Relaxed point defects in CdCu2O4 (P2/c)

Each is one defect in a periodic cell, named by the atoms that it adds and removes. Nearby atoms may have rearranged, and its site needn't be the most stable one. Unless it was free, the lattice is the bulk crystal's, which may come from another functional.

One Cu vacancy (Cd12Cu23O48, charge -3), loosely relaxed in r2SCAN:
83
Lattice="0 -10.7226 0 -0.1801 0 10.8028 -9.0242 -5.3613 5.0726" pbc="T T T"
Cu -0.744 -7.196 1.31
Cu -0.762 -4.541 1.316
Cu -0.756 -1.88 1.317
O -0.095 -8.392 2.482
O -0.127 -0.666 2.475
O -3.14 -10.032 3.115
O -3.123 -7.331 3.099
O -3.137 -4.658 3.137
O -3.148 -1.977 3.109
Cd -5.273 -7.276 3.829
Cd -5.295 -12.638 3.899
Cu -2.27 -11.358 4.014
Cu -2.263 -8.688 3.961
Cu -2.312 -6.001 4.048
Cu -2.308 -3.32 4.01
O -7.449 -12.678 4.609
O -7.427 -10.014 4.562
O -7.425 -7.32 4.6
O -7.426 -4.659 4.59
O -1.448 -7.361 4.937
O -1.43 -4.638 4.884
O -1.596 -10.003 5.016
O -1.45 -2.014 4.954
O -4.565 -6.011 5.58
O -4.596 -3.252 5.611
O -4.764 -8.669 5.73
O -4.853 -11.315 5.817
Cd -6.824 -9.673 6.579
Cu -3.885 -7.326 6.609
Cu -3.896 -4.636 6.593
Cu -3.988 -12.657 6.688
Cu -3.888 -10.005 6.661
Cd -0.866 -8.742 6.719
Cd -0.863 -3.522 6.718
Cd -7.777 -15.248 6.767
O -8.88 -11.207 7.263
O -8.871 -8.589 7.27
O -3.04 -5.997 7.485
O -3.027 -3.258 7.519
O -3.02 -8.638 7.557
O -3.338 -11.351 7.763
O -5.97 -4.741 8.055
O -6.171 -7.521 8.331
O -6.161 -12.741 8.372
O -0.277 -7.352 8.495
O -0.263 -2.007 8.475
O -6.308 -10.127 8.609
O -0.296 -4.625 8.555
Cd -8.31 -12.369 9.118
Cd -8.325 -7.322 9.127
Cu -5.322 -3.421 9.139
Cu -5.366 -6.096 9.156
Cu -5.365 -11.46 9.405
Cu -5.399 -8.785 9.404
Cd -2.429 -6.989 9.399
Cd -2.399 -1.948 9.379
O -4.421 -4.759 9.951
O -4.545 -12.887 10.222
O -4.557 -7.386 10.171
O -4.751 -10.102 10.495
O -7.386 -5.984 10.745
O -1.589 -8.388 10.944
O -7.729 -13.993 10.957
O -1.565 -11.389 10.961
O -7.7 -11.35 11.023
O -7.724 -8.615 10.996
O -1.805 -5.853 11.231
O -1.862 -3.224 11.243
Cd -2.919 -9.877 11.752
Cu -6.771 -7.292 11.84
Cu -6.882 -12.678 11.919
Cu -6.863 -9.987 11.935
Cu -6.868 -4.638 11.863
Cd -3.93 -4.101 11.954
O -5.926 -5.951 12.723
O -6.002 -14.018 12.804
O -6.202 -8.605 12.941
O -6.208 -11.366 12.954
O -9.15 -15.353 13.491
Cu -8.432 -11.352 14.451
Cu -8.429 -8.669 14.497
Cu -8.473 -5.986 14.49
Cu -8.495 -14.039 14.556

One Cd vacancy (Cd11Cu24O48, charge -1, atomic moments summing to 0.9 μB), loosely relaxed in r2SCAN:
83
Lattice="0 -10.7226 0 -0.1801 0 10.8028 -9.0242 -5.3613 5.0726" pbc="T T T"
Cu -0.711 -9.97 1.321
Cu -0.755 -4.627 1.328
Cu -0.707 -1.93 1.307
Cu -0.864 -7.301 1.388
O -0.104 -5.983 2.35
O -0.316 -8.624 2.488
O -3.041 -4.742 2.989
O -3.171 -2.075 3.023
O -3.133 -10.078 3.081
O -3.158 -7.433 3.064
Cd -5.349 -12.648 3.903
Cd -5.276 -7.146 3.851
Cu -2.338 -11.439 3.983
Cu -2.283 -8.763 3.978
Cu -2.26 -6.078 3.958
Cu -2.325 -3.405 3.97
O -7.454 -12.762 4.638
O -7.394 -7.438 4.624
O -7.482 -10.086 4.656
O -7.561 -4.747 4.693
O -1.425 -7.434 4.916
O -1.487 -4.718 4.879
O -1.436 -2.072 4.872
O -1.572 -10.101 4.962
O -4.289 -3.265 5.443
O -4.498 -11.347 5.576
O -4.716 -8.631 5.679
O -4.63 -5.972 5.655
Cu -3.745 -12.665 6.545
Cd -6.816 -8.961 6.501
Cu -3.846 -9.992 6.601
Cu -3.903 -7.292 6.633
Cu -3.887 -4.611 6.612
Cd -0.889 -8.908 6.749
Cd -0.866 -3.584 6.701
O -8.908 -8.629 7.324
O -9.002 -5.972 7.354
O -2.97 -3.272 7.53
O -3.127 -11.334 7.594
O -3.036 -8.613 7.556
O -3.238 -5.974 7.651
O -6.118 -10.08 8.329
O -6.077 -4.746 8.328
O -6.172 -12.763 8.367
O -6.228 -7.434 8.383
O -0.233 -4.721 8.523
O -0.273 -2.085 8.509
O -0.287 -10.079 8.584
O -0.319 -7.442 8.559
Cd -8.278 -12.652 9.09
Cd -8.346 -7.137 9.147
Cu -5.312 -3.399 9.217
Cu -5.337 -11.433 9.278
Cu -5.348 -8.762 9.28
Cu -5.336 -6.069 9.284
Cd -2.413 -7.142 9.389
Cd -2.37 -1.771 9.351
O -4.469 -12.801 10.179
O -4.522 -10.08 10.187
O -4.512 -7.443 10.233
O -4.51 -4.714 10.169
O -7.663 -11.375 10.938
O -7.781 -14.022 10.996
O -7.764 -8.656 10.98
O -7.728 -6.002 10.998
O -1.569 -11.334 11.103
O -1.656 -5.968 11.139
O -1.816 -8.633 11.208
O -1.746 -3.252 11.177
Cu -6.896 -12.691 11.891
Cu -6.903 -10.024 11.894
Cu -6.907 -7.329 11.9
Cu -6.909 -4.654 11.902
Cd -3.917 -8.981 12.038
Cd -3.887 -3.554 11.996
O -6.026 -14.022 12.802
O -6.105 -11.374 12.827
O -6.046 -8.656 12.816
O -6.104 -6.002 12.816
Cu -8.464 -11.435 14.522
Cu -8.443 -8.767 14.517
Cu -8.468 -6.072 14.529
Cu -8.504 -14.124 14.601

O in place of one Cu atom (Cd12Cu23O49, charge -1), loosely relaxed in r2SCAN:
84
Lattice="0 -10.7226 0 -0.1801 0 10.8028 -9.0242 -5.3613 5.0726" pbc="T T T"
Cu -0.533 -7.335 1.339
Cu -0.712 -4.548 1.316
Cu -0.574 -1.757 1.325
O -3.247 -7.463 3.127
O -3.217 -2.084 3.132
O -3.217 -4.737 3.16
O -3.298 -10.121 3.265
Cd -5.356 -12.639 3.934
Cd -5.393 -7.177 3.902
Cu -2.312 -11.452 4.015
Cu -2.36 -8.79 4.029
Cu -2.312 -6.095 3.962
Cu -2.299 -3.418 3.977
O -7.252 -4.745 4.324
O -7.543 -10.061 4.52
O -7.533 -12.75 4.593
O -7.569 -7.371 4.561
O -1.392 -7.442 4.801
O -1.415 -4.75 4.802
O -1.364 -2.099 4.821
O -1.593 -10.1 4.99
O -4.991 -11.374 5.828
O -4.934 -8.715 5.765
O -4.989 -6.028 5.798
O -5.011 -3.333 5.806
Cd -7.191 -4.555 6.549
Cu -3.94 -10.055 6.565
Cd -6.83 -9.94 6.565
Cu -4.077 -7.364 6.65
Cu -4.028 -4.676 6.571
Cu -4.125 -12.724 6.699
Cd -0.947 -8.698 6.696
Cd -0.941 -3.534 6.67
O -8.757 -11.233 7.217
O -8.773 -8.579 7.191
O -3.051 -6.026 7.31
O -8.611 -13.813 7.403
O -3.087 -8.689 7.423
O -8.671 -5.995 7.397
O -3.096 -3.328 7.435
O -3.186 -11.418 7.527
O -5.941 -4.73 8.376
O -6.055 -12.736 8.519
O -6.02 -7.429 8.464
O -0.414 -2.035 8.482
O -6.137 -10.08 8.612
O -0.431 -7.438 8.58
O -0.489 -4.71 8.582
Cd -8.231 -12.506 9.131
Cd -8.216 -7.321 9.085
Cu -5.154 -8.75 9.347
Cu -5.174 -3.396 9.303
Cd -2.417 -6.252 9.363
Cu -5.27 -6.068 9.416
Cd -2.409 -1.71 9.384
Cu -5.266 -11.413 9.477
O -4.255 -4.722 10.156
O -4.39 -12.801 10.315
O -4.364 -10.072 10.305
O -4.304 -7.415 10.25
O -7.411 -6.008 10.78
O -1.12 -9.886 10.871
O -7.761 -14 10.989
O -7.78 -11.366 11.045
O -7.792 -8.643 11.022
O -1.755 -11.1 11.274
O -1.774 -3.101 11.271
O -1.778 -8.717 11.388
O -1.743 -5.999 11.375
Cu -6.818 -7.323 11.847
Cu -6.923 -12.681 11.929
Cu -6.889 -4.651 11.886
Cu -6.962 -10.014 11.953
Cd -3.875 -3.61 12.085
Cd -3.927 -8.994 12.166
O -5.983 -6.004 12.737
O -6.033 -14.002 12.821
O -6.198 -11.361 12.912
O -6.098 -8.653 12.87
O -8.964 -15.404 13.256
Cu -8.407 -6.044 14.306
Cu -8.4 -14.111 14.397
Cu -8.531 -11.422 14.441
Cu -8.616 -8.726 14.517

O in place of one Cd atom (Cd11Cu24O49, charge -1, atomic moments summing to 0.9 μB), loosely relaxed in r2SCAN:
84
Lattice="0 -10.7226 0 -0.1801 0 10.8028 -9.0242 -5.3613 5.0726" pbc="T T T"
Cu -0.54 -10.115 1.002
Cu -0.634 -7.349 1.196
Cu -0.792 -4.69 1.183
Cu -0.844 -2.031 1.278
O -2.96 -4.736 3.001
O -3.017 -10.077 3.054
O -3.107 -7.456 3.091
O -3.118 -2.092 3.076
Cu -2.243 -11.448 3.95
Cu -2.143 -8.766 3.913
Cd -5.254 -7.254 3.907
Cu -2.137 -3.403 3.904
Cd -5.358 -12.697 3.996
Cu -2.227 -6.089 3.955
O -7.538 -12.729 4.569
O -7.527 -10.043 4.624
O -7.444 -7.398 4.606
O -1.234 -10.116 4.735
O -1.281 -7.422 4.798
O -1.232 -4.759 4.755
O -7.786 -4.7 4.755
O -1.261 -2.044 4.778
O -4.195 -3.319 5.423
O -4.535 -11.401 5.619
O -4.752 -8.677 5.703
O -4.679 -6.003 5.695
Cd -6.889 -8.879 6.54
Cu -3.749 -12.719 6.567
Cu -3.902 -10.038 6.634
Cd -0.866 -8.864 6.644
Cu -3.847 -4.657 6.605
Cd -0.772 -3.467 6.615
Cu -3.966 -7.334 6.672
O -7.373 -13.906 6.883
O -8.639 -14.043 7.111
O -8.859 -11.33 7.101
O -8.887 -6.09 7.089
O -9.014 -8.732 7.227
O -3.017 -8.664 7.511
O -2.905 -3.321 7.494
O -3.312 -11.384 7.704
O -3.4 -6.008 7.747
O -6.32 -7.454 8.421
O -6.367 -10.132 8.463
O -0.359 -10.06 8.534
O -0.34 -7.395 8.461
O -0.29 -4.654 8.49
O -0.321 -2.052 8.488
O -6.434 -12.764 8.609
O -6.428 -4.834 8.596
Cd -8.281 -6.169 9.149
Cd -8.295 -11.356 9.178
Cu -5.385 -11.469 9.313
Cd -2.432 -7.253 9.349
Cu -5.39 -6.122 9.33
Cu -5.511 -8.792 9.361
Cu -5.598 -3.44 9.416
Cd -2.441 -1.913 9.352
O -4.561 -12.857 10.2
O -4.625 -10.096 10.231
O -4.515 -7.512 10.206
O -4.725 -4.748 10.309
O -7.718 -14.112 11.127
O -7.612 -8.761 11.071
O -1.716 -8.692 11.138
O -1.757 -6.068 11.114
O -1.87 -11.434 11.181
O -1.923 -3.336 11.173
O -7.789 -11.383 11.277
O -7.813 -6.071 11.262
Cu -6.893 -12.756 12.026
Cd -3.793 -9.042 11.984
Cu -6.826 -7.399 11.985
Cu -6.829 -10.074 12.081
Cu -6.912 -4.72 12.078
Cd -3.959 -3.599 12.061
O -6.009 -14.078 12.929
O -5.874 -8.698 12.856
O -6.059 -11.457 12.97
O -6.076 -6.069 12.951
Cu -8.502 -11.38 14.446
Cu -8.577 -14.084 14.52
Cu -8.489 -8.722 14.498
Cu -8.523 -6.044 14.486

Cu in place of one O atom (Cd12Cu25O47, charge +1), loosely relaxed in r2SCAN:
84
Lattice="0 -10.7226 0 -0.1801 0 10.8028 -9.0242 -5.3613 5.0726" pbc="T T T"
Cu -0.535 -7.393 1.361
Cu -0.74 -2.008 1.45
Cu -0.695 -10.062 1.491
Cu -0.589 -4.71 1.493
O -3.123 -10.073 3.097
O -3.126 -7.415 3.094
O -3.233 -2.07 3.178
O -3.268 -4.745 3.274
Cd -5.253 -7.115 3.747
Cd -5.369 -12.719 3.823
Cu -2.316 -11.421 4.012
Cu -2.263 -8.761 3.971
Cu -2.279 -6.067 4.035
Cu -2.368 -3.401 4.074
O -7.389 -4.693 4.416
O -7.413 -7.362 4.513
O -7.479 -12.688 4.637
O -1.384 -10.081 4.819
O -7.681 -10.031 4.839
O -1.345 -7.436 4.847
O -1.458 -2.064 4.919
O -1.501 -4.707 4.96
O -4.825 -8.642 5.61
O -5.059 -11.419 5.755
O -4.919 -6.04 5.753
O -4.978 -3.35 5.785
Cu -6.802 -11.261 6.499
Cu -4.021 -10.046 6.495
Cd -6.834 -8.368 6.485
Cu -3.921 -7.351 6.535
Cd -6.825 -4.707 6.491
Cu -3.933 -4.685 6.516
Cu -4.076 -12.726 6.616
Cd -0.915 -8.877 6.759
Cd -0.958 -3.436 6.832
O -8.631 -14.092 7.269
O -8.526 -11.455 7.258
O -3.09 -11.379 7.284
O -3.057 -8.729 7.33
O -8.73 -6.068 7.281
O -3.007 -6.02 7.329
O -8.818 -8.654 7.422
O -3.14 -3.324 7.437
O -6.015 -10.206 8.119
O -6.244 -7.428 8.459
O -6.169 -4.671 8.531
O -0.446 -7.345 8.639
O -0.51 -10.047 8.669
O -0.55 -4.691 8.73
O -0.52 -2.002 8.657
Cd -8.261 -12.868 9.145
Cu -5.18 -8.818 9.104
Cu -5.081 -3.375 9.229
Cd -8.365 -7.207 9.263
Cu -5.325 -6.078 9.338
Cu -5.448 -11.461 9.427
Cd -2.453 -11.474 9.378
Cd -2.408 -6.237 9.425
O -4.218 -10.073 9.994
O -4.364 -12.749 10.124
O -4.371 -7.465 10.085
O -4.216 -4.831 10.1
O -7.196 -11.452 10.598
O -7.797 -14.041 11.05
O -7.842 -8.713 11.084
O -7.762 -6.051 11.061
O -1.71 -8.707 11.408
O -1.815 -11.377 11.468
O -1.696 -6.039 11.493
O -1.786 -3.41 11.496
Cu -6.74 -12.738 11.8
Cu -6.831 -10.076 11.832
Cu -6.882 -7.383 11.896
Cu -6.903 -4.698 11.9
Cd -3.874 -8.962 11.956
Cd -3.89 -3.817 12.074
O -5.944 -11.412 12.711
O -5.948 -6.039 12.668
O -6.004 -14.078 12.796
O -6.003 -8.709 12.787
Cu -8.511 -6.026 14.448
Cu -8.603 -14.056 14.599
Cu -8.542 -11.353 14.556
Cu -8.675 -8.709 14.655

Cd in place of one O atom (Cd13Cu24O47, charge +2), loosely relaxed in r2SCAN:
84
Lattice="0 -10.7226 0 -0.1801 0 10.8028 -9.0242 -5.3613 5.0726" pbc="T T T"
Cu -0.703 -10.05 1.435
Cu -0.711 -7.383 1.426
Cu -0.711 -4.694 1.548
Cu -0.809 -1.999 1.455
O -3.065 -10.092 3.122
O -3.089 -7.416 3.137
O -3.11 -2.081 3.174
O -3.27 -4.763 3.391
Cd -5.255 -12.741 3.731
Cd -5.229 -7.173 3.752
Cu -2.258 -11.431 4.049
Cu -2.239 -8.769 4.007
Cu -2.27 -6.085 4.128
Cu -2.312 -3.414 4.114
O -7.387 -4.681 4.403
O -7.401 -12.678 4.513
O -7.413 -7.378 4.495
O -1.325 -10.076 4.843
O -7.682 -10.037 4.787
O -1.346 -7.461 4.924
O -1.414 -2.075 4.962
O -1.509 -4.721 5.056
O -4.839 -11.42 5.615
O -4.848 -8.634 5.626
O -4.932 -6.018 5.757
O -4.957 -3.309 5.795
Cd -6.849 -11.445 6.461
Cu -3.958 -10.026 6.46
Cd -6.869 -8.324 6.501
Cd -6.818 -4.74 6.481
Cu -3.931 -4.663 6.522
Cu -3.962 -12.714 6.567
Cu -3.95 -7.335 6.552
Cd -0.939 -8.882 6.795
Cd -0.93 -3.44 6.851
O -8.657 -14.054 7.199
O -2.984 -11.348 7.227
O -8.752 -6.06 7.244
O -8.795 -11.469 7.424
O -3.091 -8.703 7.365
O -8.869 -8.644 7.414
O -3.042 -6.009 7.351
O -3.128 -3.32 7.464
O -6.046 -10.036 8.119
O -6.267 -7.345 8.455
O -6.235 -4.583 8.541
O -0.467 -7.354 8.638
O -0.507 -10.034 8.702
O -0.515 -2.01 8.676
O -0.6 -4.682 8.766
Cu -5.184 -8.71 9.092
Cd -8.293 -13.048 9.182
Cu -5.093 -3.288 9.186
Cd -8.367 -7.17 9.27
Cu -5.357 -5.991 9.313
Cd -2.463 -11.458 9.353
Cu -5.49 -11.334 9.379
Cd -2.424 -6.237 9.436
O -4.202 -9.987 9.918
O -4.391 -12.62 10.009
O -4.229 -4.758 10.035
O -4.409 -7.379 10.076
O -7.172 -11.497 10.551
O -7.794 -14.067 11.111
O -7.815 -8.732 11.092
O -7.764 -6.077 11.117
O -1.852 -11.358 11.446
O -1.763 -8.707 11.366
O -1.859 -3.405 11.506
O -1.874 -6.011 11.568
Cu -6.659 -12.77 11.752
Cu -6.799 -10.114 11.797
Cu -6.834 -7.41 11.896
Cu -6.892 -4.721 11.934
Cd -3.88 -9.141 11.977
Cd -3.888 -4.25 12.125
O -5.825 -11.427 12.611
O -5.889 -6.057 12.668
O -5.933 -14.106 12.762
O -5.972 -8.759 12.771
Cu -8.55 -11.353 14.509
Cu -8.508 -6.027 14.452
Cu -8.595 -14.048 14.592
Cu -8.704 -8.707 14.672
